Relaxed surfaces of GaPt7FO15 (R3)

Miller indices refer to the conventional cell with roughly a = 7.0 Å, c = 17.2 Å. A slab's termination, or an adsorbate's site, needn't be the most stable one. Unless it was free, the lattice is the bulk crystal's, which may come from another functional.

A (10-11) slab (2 F, 2 Ga, 30 O and 14 Pt atoms), relaxed in r2SCAN with the first 18 atoms held:
48
Lattice="6.9428 0 0 -3.4301 6.0363 0 0 0 24.7713" pbc="T T F"
Pt -0.004 2.027 10.935
Pt 3.468 2.022 10.943
Pt -1.73 5.054 10.885
O 1.72 1.023 10.979
O 5.209 3.045 10.958
Pt 1.758 5.044 10.951
O 4.022 0.334 11.904
O 3.512 5.274 11.933
O 0.993 3.463 11.965
O -0.659 1.593 12.807
O 3.473 2.722 12.831
F -1.119 4.691 12.836
O 1.742 0.99 13.684
Pt 3.506 0.037 13.824
Ga 6.936 0.004 13.793
Pt 1.748 3.012 13.792
Pt 5.206 2.966 13.813
O 1.803 5.038 13.913
F 2.433 2.571 7.038
O 0.022 0.723 7.129
O -0.614 5.659 7.147
O -1.674 2.992 7.867
O 1.791 4.97 7.921
Pt 1.715 0.95 8.104
Pt 5.301 0.973 8.107
Pt 3.515 3.981 8.07
Ga -0.033 4.18 8.197
O 0.651 2.453 9.047
O -2.27 5.315 9.013
O 3.504 1.313 9.061
O 5.94 0.578 9.959
O 2.873 3.686 10.016
O 0.025 4.819 9.971
O 4.658 1.33 14.73
O 0.001 3.352 14.703
O 4.199 4.395 14.748
O 2.475 2.647 15.629
O -0.013 0.796 15.664
O -0.57 5.647 15.672
Pt 1.755 1.013 16.647
Pt 0.094 3.936 16.626
Pt 3.59 4.109 16.592
Pt 5.174 1.006 16.698
O 1.811 5.017 16.842
O -1.681 3.018 16.917
O 3.474 1.205 17.641
O 0.737 2.396 17.62
O -2.343 5.446 17.6

A (10-11) slab (2 F, 2 Ga, 30 O and 14 Pt atoms), relaxed in r2SCAN with the first 18 atoms held:
48
Lattice="6.9428 0 0 -3.4301 6.0363 0 0 0 24.7548" pbc="T T F"
O 1.742 5.031 10.873
Pt 1.694 0.97 11.002
Pt 5.178 1.016 10.981
Ga -0.007 4.044 10.981
Pt 3.506 4.077 11.013
O -1.71 3.041 11.101
O 3.439 1.368 11.917
O 0.663 2.413 11.948
O -2.238 5.343 11.902
O 5.924 0.593 12.814
O 0.023 4.811 12.807
O 2.862 3.688 12.873
Pt -0.004 2.027 13.82
Pt 3.468 2.022 13.828
O 5.209 3.045 13.843
Pt 1.758 5.044 13.836
Pt -1.73 5.054 13.77
O 1.72 1.023 13.864
O -0.821 1.646 7.131
O 3.437 2.892 7.079
O -1.162 4.696 7.158
O 1.636 1.091 7.91
Pt 1.707 3.112 7.901
O 1.665 5.118 7.86
Pt 6.803 0.128 8.131
Pt 5.157 3.063 8.107
Pt -0.113 6.015 8.156
O 0.039 3.291 9.002
O 4.42 1.429 9.143
O 4.063 4.473 9.117
O -0.037 0.872 10.006
O -0.663 5.651 10.014
F 2.345 2.672 10.142
O 4.011 0.332 14.772
O 0.97 3.49 14.823
O 3.508 5.263 14.771
O -0.644 1.546 15.716
O 3.423 2.771 15.704
F -1.083 4.752 15.69
Ga 3.545 5.9 16.575
Pt 3.542 0.191 16.743
Pt 5.202 2.988 16.709
Pt 1.63 3.07 16.657
O 1.732 1.085 16.888
O 1.773 5.127 16.878
O -0.034 3.315 17.63
O 4.245 4.468 17.6
O 4.592 1.463 17.721

A (02-21) slab (4 F, 4 Ga, 60 O and 28 Pt atoms), relaxed in r2SCAN with the first 36 atoms held:
96
Lattice="6.9839 0 0 -3.492 11.4822 0 0 0 26.0636" pbc="T T F"
O 5.224 2.922 11.061
O 0 5.041 11.086
O 0 7.714 11.563
O 1.723 9.512 11.668
O 6.377 0.831 12.023
O 1.181 2.746 12.049
Pt 5.234 4.676 12.036
O 2.357 6.571 12.029
O 4.072 8.492 12.025
Ga 0 10.411 12.044
Pt 3.502 10.416 12.045
Pt 1.741 4.673 12.053
F 3.492 1.733 12.544
O -1.732 11.348 12.454
O 3.492 4.286 12.999
O -1.749 6.387 13.064
O -1.045 3.446 13.489
Pt -0.007 7.294 13.474
Pt 3.492 7.28 13.533
O -0.678 9.194 13.45
Pt 1.697 1.536 13.569
Pt 5.294 1.538 13.558
O 0.659 5.402 13.601
O 1.073 11.147 13.578
O 1.732 8.133 14.038
O 3.492 10.251 14.063
O 0 1.442 14.54
O 1.723 3.24 14.645
O 2.357 0.299 15.006
O 4.072 2.22 15.002
Ga 0 4.139 15.021
Pt 3.502 4.143 15.022
O 2.885 6.041 15
O -2.311 7.956 15.026
Pt -1.751 9.883 15.03
Pt 1.742 9.886 15.013
O 1.447 8.402 6.455
O 4.143 7.385 6.698
Pt 3.259 8.885 6.952
Pt -0.079 8.525 7.508
O 2.76 10.554 7.516
O 0.166 3.768 7.594
O 1.282 0.972 7.7
O 2.567 4.476 7.653
O -1.819 9.523 7.668
Pt 1.855 2.765 7.858
O 5.072 4.962 8.002
O 0.069 11.168 8.077
Pt 5.422 3.032 8.154
Pt -0.115 5.601 8.493
O 3.646 2.236 8.559
O -0.95 7.32 8.824
O 6.046 1.345 8.947
Pt -1.694 11.044 8.997
O 1.237 9.056 9.089
Pt 1.719 11.005 9.101
Ga 3.365 5.278 9.155
O 1.684 6.262 9.289
F 3.517 7.994 9.562
O 3.51 10.64 10.023
O 1.775 1.134 10.211
O 2.738 3.968 10.435
O -1.061 9.731 10.444
Pt 3.49 2.085 10.508
Pt 0.019 2.063 10.557
O 4.572 5.913 10.559
Pt 1.714 7.835 10.563
Pt -1.721 7.851 10.56
O 4.17 0.208 10.67
O 5.226 5.088 15.467
F -0.039 6.916 15.519
O -0.002 9.437 15.932
O 5.295 0.022 16.205
O 2.498 8.644 16.333
O -0.72 2.798 16.374
Pt 0.042 0.944 16.539
Pt 1.806 6.798 16.535
Pt 3.575 0.971 16.579
O -2.715 10.59 16.625
O 0.972 5.006 16.673
Pt -1.91 6.733 16.659
O 3.417 3.967 16.994
O 1.834 1.746 17.167
O 3.377 6.736 17.629
Pt 1.567 3.538 17.78
O -1.76 8.454 17.807
Ga 3.525 9.269 17.777
Pt 5.262 3.638 17.855
Pt 0.235 9.306 17.931
O 0.691 7.44 17.992
O -0.378 11.134 17.986
O 4.495 1.856 18.082
O -1.44 5.5 18.107
F -0.076 0.599 18.425
O 1.949 9.716 18.663
O -0.004 3.478 18.778

A (12-32) slab (5 F, 5 Ga, 75 O and 35 Pt atoms), relaxed in r2SCAN with the first 44 atoms held:
120
Lattice="9.8477 0 0 -4.8366 10.9837 0 0 0 24.5479" pbc="T T F"
O -0.7 5.182 10.347
O 3.315 10.656 10.347
O 5.784 1.457 10.425
Pt 0.079 3.326 10.433
Pt 4.955 3.284 10.436
O 4.176 5.121 10.401
Pt -2.418 8.779 10.375
Pt 2.544 8.786 10.425
O -1.549 10.59 10.438
O 0.761 1.436 10.502
O 1.745 6.923 10.544
O 6.648 6.931 10.452
O 6.73 4.218 10.739
O -4.112 9.806 10.747
O 1.636 4.448 10.816
O 0.891 9.845 10.781
Pt 2.472 1.084 11.524
Ga 0.063 6.575 11.53
Pt 4.984 6.579 11.531
Pt 7.381 1.059 11.58
O -0.785 3.269 12.248
O 4.192 3.366 12.31
F -1.571 8.787 12.271
O 3.253 8.922 12.317
O 9.071 0.72 12.609
O 4.195 0.781 12.555
Pt 2.476 4.377 12.582
Pt 7.439 4.384 12.632
O 3.346 6.189 12.645
O -1.638 6.254 12.554
O 5.842 8.039 12.632
Pt 0.137 9.908 12.64
Pt 5.013 9.867 12.643
O 1.695 2.53 12.659
O 0.819 8.019 12.709
O 6.639 2.522 12.751
O -3.06 10.8 12.946
O 6.531 0.047 13.024
O 0.783 5.404 12.955
O 5.786 5.444 12.988
Pt 0.031 2.178 13.738
Ga 4.958 2.174 13.737
Pt 2.531 7.667 13.732
Pt -2.409 7.641 13.788
O 8.201 1.075 6.772
F 3.781 6.601 7.186
Pt 2.851 10.39 7.585
O 3.71 1.015 7.739
Pt 7.004 2.284 7.712
Pt -0.247 4.837 7.667
O 6.143 0.522 7.827
O 7.863 4.024 7.758
Ga 4.666 4.795 7.832
O -1.315 6.539 7.754
Pt -2.251 10.35 7.774
O 2.988 4.162 7.908
O -0.473 9.592 7.912
O 1.12 0.66 8.009
O 6.008 5.98 7.975
O 1.179 6.114 8.009
Pt 5.224 7.798 8.001
O 4.563 9.635 7.981
Pt 2.226 2.287 8.204
Pt 0.217 7.791 8.272
O 0.548 3.214 8.47
O 5.485 3.279 8.493
O -2.955 8.637 8.459
O 1.993 8.737 8.501
Pt 4.864 0.051 9.26
Pt -2.383 5.501 9.274
Pt 2.504 5.585 9.299
Ga 5.016 10.962 9.474
O 4.124 7.645 10.047
F 8.262 2.152 10.081
O 3.242 2.303 10.093
O -0.734 7.784 10.072
F 3.327 4.336 14.53
O -1.661 4.47 14.544
O -0.701 9.847 14.491
O 4.268 9.909 14.468
O 3.193 1.848 14.739
O -0.629 7.297 14.744
O 4.255 7.395 14.697
O 8.168 1.813 14.778
Pt 5.029 5.556 14.818
Pt 2.608 10.925 14.787
Pt 0.064 5.448 14.854
Pt -2.325 10.96 14.869
O 0.797 3.585 14.973
O 5.708 3.637 14.97
O 1.867 9.074 14.976
O 0.747 0.851 15.11
O 5.693 0.919 15.087
O 1.874 6.303 15.063
O -3.115 9.089 15.052
O 6.612 6.579 15.159
Pt 7.39 3.243 16.025
Pt 0.161 8.704 16.018
Pt 2.477 3.197 16.09
Ga 5.455 8.675 16.501
F 8.166 0.031 16.645
O 3.222 0.095 16.65
O 4.372 5.61 16.617
O -0.423 5.553 16.724
Pt 4.915 1.046 16.858
Pt 2.719 6.597 16.873
Pt 0.061 1.164 16.962
O 4.062 2.738 17.117
O -0.882 2.789 17.113
O -1.351 8.216 17.105
O 0.774 10.202 17.136
O 6.946 4.746 17.214
O 1.995 4.785 17.207
Pt -2.043 6.427 17.203
O 3.73 8.11 17.203
O 6.53 2.024 17.307
O 1.096 7.53 17.301
O -4.179 10.357 17.332
O 1.63 2.09 17.432
O 6.232 7.395 17.659

A (3-1-21) slab (5 F, 5 Ga, 75 O and 35 Pt atoms), relaxed in r2SCAN with the first 55 atoms held:
120
Lattice="6.9428 0 0 3.3476 15.1782 0 0 0 27.5701" pbc="T T F"
O 0.663 0.347 11.39
O 6.903 2.909 11.398
O 4.622 8.029 11.354
O 6.86 11.48 11.641
O 2.412 6.495 11.717
O 6.21 13.988 11.736
O 8.603 9.008 11.8
Pt 3.426 4.792 12.129
Pt 6.898 4.789 12.12
Pt 5.105 12.37 12.118
Pt 8.561 12.413 12.169
O 5.233 0.568 12.421
O 4.423 3.071 12.526
O 3.939 10.779 12.484
O 3.371 13.297 12.623
O 6.202 9.269 12.832
F 2.311 1.605 12.873
O 1.697 4.102 12.878
O 6.869 6.655 12.892
Pt 5.124 7.606 13.198
Pt 8.608 7.592 13.246
Pt 6.854 15.128 13.257
Ga 10.283 15.173 13.254
O 8.58 11.017 13.612
O 8.052 13.624 13.62
O 4.093 5.942 13.656
O 3.39 8.504 13.664
O 6.943 1.897 13.907
O 6.292 4.405 14.002
O 5.842 12.09 13.983
O 5.09 14.603 14.066
Pt 1.7 2.829 14.435
Pt 5.188 2.787 14.383
Pt 3.386 10.384 14.386
Pt 6.856 10.387 14.395
O 4.022 1.195 14.749
O 1.72 6.163 14.687
O 7.853 8.666 14.792
O 3.454 3.713 14.889
F 5.741 7.2 15.139
O 5.127 9.697 15.144
O 9.632 14.864 15.097
O 3.356 12.25 15.158
Pt 6.936 5.545 15.523
Ga 3.423 5.59 15.519
Pt 5.095 13.187 15.512
Pt 8.554 13.201 15.463
O 1.72 1.434 15.877
O 1.192 4.041 15.885
O 7.523 11.537 15.921
O 6.821 14.099 15.929
O 5.924 2.506 16.248
O 3.43 7.492 16.172
O 5.172 5.02 16.331
O 2.779 10 16.267
O 6.983 0.339 7.213
O 6.232 2.912 7.267
Pt 1.746 1.116 7.694
Pt 5.318 1.259 7.734
O 3.462 2.198 7.808
O 1.693 4.621 7.965
O 7.558 14.823 8.049
F 5.873 5.76 8.26
Pt 6.931 4 8.73
Ga 3.262 3.968 8.829
O 5.151 14.701 8.916
O 1.142 2.453 9.126
O 3.493 5.922 9.331
O 5.107 3.478 9.549
O 2.805 8.43 9.463
O 5.964 0.883 9.553
Pt 5.192 6.835 9.844
Pt 6.913 14.429 9.846
Pt 1.761 6.847 9.881
O 6.944 7.852 10.034
Pt 3.462 14.309 9.957
O 5.136 10.071 10.106
O 7.506 5.222 10.256
O 4.504 12.716 10.278
O 3.426 1.194 10.439
O 2.729 3.687 10.624
F 9.184 11.149 10.583
O 8.615 13.637 10.551
Pt 1.673 2.029 10.951
Pt 5.168 2.029 10.985
Pt 3.433 9.531 10.967
Ga 6.712 9.568 11.054
O 5.157 5.449 11.392
Pt 3.532 0.818 16.636
Pt 8.633 8.356 16.635
Pt 6.934 0.786 16.661
Pt 5.103 8.409 16.732
O 7.463 6.744 16.997
O 4.457 14.389 17.017
O 5.222 11.923 17.144
O 6.89 9.223 17.167
O 2.707 5.203 17.374
F 9.205 12.952 17.356
O 5.199 0.319 17.496
O 3.455 2.569 17.605
Ga 6.842 11.027 17.686
Pt 3.448 11.266 17.741
Pt 1.66 3.492 17.815
Pt 5.133 3.656 17.754
O 0.664 1.862 18.199
O 5.139 6.984 18.159
O 4.58 9.683 18.164
O 6.888 4.376 18.378
O 2.347 8.08 18.496
O 8.631 10.964 18.57
Pt 3.352 6.276 18.929
Pt 6.953 6.309 18.937
O 4.424 4.665 19.268
O 6.522 10.343 19.647
O 1.669 5.687 19.743
Pt 8.219 9.372 19.67
O 6.844 7.936 20.034
Pt 4.868 8.896 20.061
O 4.018 7.268 20.49
O 3.1 9.674 20.468
